Relaxed crystal structures

N2Se2SCl (Pbca), relaxed in HSE06+D3:
{"group": "Pbca", "cell": {"a": 7.777, "b": 15.038, "c": 8.372}, "sites": [["N", "8c", 0.0443, 0.1527, 0.2267], ["N", "8c", 0.1014, 0.6893, 0.5428], ["Se", "8c", 0.0544, 0.5456, 0.2924], ["Se", "8c", 0.1842, 0.5787, 0.538], ["S", "8c", 0.0188, 0.2219, 0.092], ["Cl", "8c", 0.2178, 0.5917, 0.9048]]}

N2S3Cl (Pbca), relaxed in HSE06+D3:
{"group": "Pbca", "cell": {"a": 7.741, "b": 14.275, "c": 8.108}, "sites": [["N", "8c", 0.0428, 0.1407, 0.2327], ["N", "8c", 0.1038, 0.6841, 0.5326], ["S", "8c", 0.0501, 0.5411, 0.2999], ["S", "8c", 0.1709, 0.5776, 0.5264], ["S", "8c", 0.022, 0.2205, 0.1028], ["Cl", "8c", 0.22, 0.5981, 0.9047]]}

(SCl3)(ICl4) (P1), relaxed in HSE06+D3:
{"group": "P1", "cell": {"a": 6.076, "b": 6.837, "c": 6.471, "alpha": 82.04, "beta": 77.08, "gamma": 82.8}, "sites": [["S", "1a", 0, 0, 0], ["Cl", "1a", 0.2906, 0.9393, 0.7973], ["Cl", "1a", 0.8499, 0.2167, 0.8213], ["Cl", "1a", 0.8304, 0.7732, 0.9819], ["I", "1a", 0.4218, 0.4371, 0.3527], ["Cl", "1a", 0.6417, 0.5563, 0.5841], ["Cl", "1a", 0.2105, 0.3402, 0.0997], ["Cl", "1a", 0.6458, 0.1038, 0.3727], ["Cl", "1a", 0.195, 0.7645, 0.3497]]}

(SCl3)(ICl4) (P21/c), relaxed in HSE06+D3:
{"group": "P2_1/c", "cell": {"a": 10.313, "b": 12.511, "c": 8.15, "beta": 108.99}, "sites": [["S", "4e", 0.139, 0.0836, 0.242], ["I", "4e", 0.274, 0.6005, 0.3443], ["Cl", "4e", 0.1003, 0.1076, 0.4636], ["Cl", "4e", 0.1101, 0.7255, 0.4225], ["Cl", "4e", 0.1144, 0.0563, 0.8612], ["Cl", "4e", 0.2499, 0.5492, 0.7967], ["Cl", "4e", 0.2833, 0.1934, 0.2628], ["Cl", "4e", 0.4241, 0.7491, 0.3366], ["Cl", "4e", 0.4241, 0.0257, 0.7626]]}

(SCl3)(ICl4) (P21/c), relaxed in rev-vdW-DF2:
{"group": "P2_1/c", "cell": {"a": 10.369, "b": 12.501, "c": 8.124, "beta": 109.16}, "sites": [["S", "4e", 0.1361, 0.0833, 0.2401], ["I", "4e", 0.2713, 0.5979, 0.3442], ["Cl", "4e", 0.0983, 0.106, 0.47], ["Cl", "4e", 0.1032, 0.7244, 0.4215], ["Cl", "4e", 0.1069, 0.0592, 0.8632], ["Cl", "4e", 0.2545, 0.5515, 0.7984], ["Cl", "4e", 0.2818, 0.1978, 0.2637], ["Cl", "4e", 0.4239, 0.7491, 0.3353], ["Cl", "4e", 0.4222, 0.0333, 0.7653]]}

SOCl2 (P21/c), relaxed in HSE06+D3:
{"group": "P2_1/c", "cell": {"a": 9.01, "b": 5.912, "c": 7.445, "beta": 93.34}, "sites": [["S", "4e", 0.1839, 0.0309, 0.1205], ["O", "4e", 0.1374, 0.1387, 0.9535], ["Cl", "4e", 0.2362, 0.6979, 0.0626], ["Cl", "4e", 0.3966, 0.1408, 0.187]]}

N2SeS2Cl (Pbca), relaxed in HSE06+D3:
{"group": "Pbca", "cell": {"a": 7.714, "b": 14.51, "c": 8.387}, "sites": [["N", "8c", 0.0509, 0.1436, 0.2378], ["N", "8c", 0.093, 0.6879, 0.5248], ["Se", "8c", 0.0572, 0.5349, 0.2936], ["S", "8c", 0.1683, 0.5848, 0.5248], ["S", "8c", 0.0312, 0.2201, 0.1118], ["Cl", "8c", 0.2136, 0.594, 0.904]]}
